Relaxed structures: Pbca HfO2(010) on R-3c TeO3(01-12)

1 cell of HfO2(010) on 1 of TeO3(01-12), with [100] along [2-1-10]; the film is strained by −0.6% and −3.1% in the plane and +1.4% along its normal. The learned potential PET-MAD placed the film on the substrate, for up to three pairs of terminations. DFT then relaxed up to 6 Å on each side of the interface, with the rest of the substrate held and the rest of the film rigid, and the same atoms of each slab alone.

The interface (16 Hf, 68 O and 12 Te atoms), relaxed in r2SCAN+rVV10:
96
Lattice="4.883 0 0 0 5.1811 0 0 0 56" pbc="T T F"
O 1.808 4.127 7.344
O 3.468 2.418 8.515
O 4.136 5.045 8.618
Te 2.454 4.055 9.019
Te 4.869 1.45 9.367
O 1.648 0.573 9.653
O 0.911 3.06 9.748
O 3.135 3.898 10.885
O 4.087 1.294 11.052
O 1.568 2.102 12.227
O 0.856 4.711 12.211
Te 2.444 3.747 12.721
Te 0.004 1.151 12.8
O 3.319 0.186 13.275
O 4.005 2.777 13.275
O 0.686 1.013 14.551
O 1.755 3.604 14.551
O 3.319 1.84 15.826
O 4.005 4.431 15.826
Te 0 0.869 16.325
Te 2.442 3.459 16.325
O 0.877 2.487 16.823
O 1.564 5.078 16.823
O 4.196 0.724 18.099
O 3.128 3.314 18.099
O 1.564 1.551 19.374
O 0.877 4.141 19.374
Te 0 0.579 19.873
Te 2.442 3.17 19.873
O 4.005 2.198 20.372
O 3.319 4.788 20.372
O 0.686 0.434 21.647
O 1.755 3.025 21.647
O 3.319 1.261 22.922
O 4.005 3.852 22.922
Te 0.002 0.293 23.424
Te 2.443 2.879 23.431
O 0.861 1.928 23.907
O 1.571 4.508 23.936
O 4.17 0.176 25.2
O 3.13 2.72 25.222
O 1.517 0.987 26.37
O 0.792 3.503 26.401
Te 2.37 2.566 26.984
Te 0.009 5.125 26.957
O 3.199 4.259 27.357
O 3.919 1.523 27.633
O 1.63 2.527 28.735
O 0.724 5.167 28.706
O 3.943 3.311 29.532
Hf 4.826 1.631 29.885
Hf 2.246 4.016 30.211
O 3.4 0.585 30.922
O 1.03 0.241 31.24
O 0.878 2.825 31.302
O 3.185 3.191 31.878
Hf 4.59 4.493 32.523
Hf 2.145 1.585 32.568
O 0.299 1.149 33.467
O 2.831 5.08 33.527
O 0.383 3.712 34.245
O 2.748 2.399 34.38
Hf 4.643 1.959 35.258
Hf 2.202 4.19 35.259
O 3.459 0.429 36.197
O 1.016 0.538 36.198
O 0.996 3.023 36.66
O 3.437 3.126 36.66
Hf 2.251 1.601 37.598
Hf 4.693 4.548 37.599
O 4.122 1.157 38.526
O 1.678 4.993 38.529
O 1.679 2.402 39.384
O 4.12 3.748 39.385
Hf 4.692 1.958 40.312
Hf 2.251 4.191 40.314
O 0.994 0.431 41.252
O 3.437 0.537 41.252
O 3.458 3.021 41.715
O 1.016 3.128 41.714
Hf 2.201 1.601 42.653
Hf 4.644 4.548 42.653
O 0.337 1.16 43.591
O 2.778 4.989 43.59
O 2.789 2.408 44.443
O 0.348 3.741 44.441
Hf 4.653 1.997 45.38
Hf 2.212 4.151 45.379
O 0.965 0.486 46.257
O 3.406 0.481 46.257
O 1.035 2.969 46.826
O 3.478 3.179 46.824
Hf 2.311 1.466 47.687
Hf 4.752 4.683 47.686
O 3.995 1.078 48.653
O 1.552 5.075 48.657

The strained slab of Pbca HfO2(010) alone (16 Hf and 32 O atoms), relaxed in r2SCAN+rVV10:
48
Lattice="4.883 0 0 0 5.1811 0 0 0 33.6" pbc="T T F"
O 1.557 2.474 7.129
O 3.998 3.706 7.13
Hf 4.729 2.107 8.068
Hf 2.287 4.072 8.068
O 1.015 0.391 8.941
O 3.457 0.608 8.941
O 0.948 3.093 9.506
O 3.389 3.086 9.506
Hf 2.196 1.58 10.38
Hf 4.638 4.599 10.38
O 0.322 1.17 11.313
O 2.764 5.009 11.313
O 2.751 2.408 12.175
O 0.309 3.771 12.175
Hf 4.629 1.974 13.101
Hf 2.188 4.205 13.102
O 3.444 0.444 14.04
O 1.002 0.553 14.041
O 0.981 3.038 14.503
O 3.423 3.14 14.503
Hf 2.237 1.616 15.442
Hf 4.678 4.562 15.442
O 4.107 1.172 16.37
O 1.664 5.008 16.372
O 1.664 2.417 17.227
O 4.106 3.763 17.228
Hf 4.677 1.973 18.155
Hf 2.237 4.206 18.157
O 0.98 0.446 19.095
O 3.422 0.552 19.095
O 3.443 3.035 19.558
O 1.002 3.143 19.557
Hf 2.186 1.616 20.497
Hf 4.629 4.562 20.496
O 0.323 1.175 21.435
O 2.764 5.004 21.434
O 2.774 2.423 22.286
O 0.334 3.756 22.284
Hf 4.639 2.012 23.223
Hf 2.198 4.166 23.222
O 0.95 0.501 24.101
O 3.391 0.496 24.1
O 1.02 2.984 24.669
O 3.463 3.194 24.668
Hf 2.296 1.481 25.53
Hf 4.738 4.698 25.53
O 3.98 1.093 26.496
O 1.538 5.09 26.5
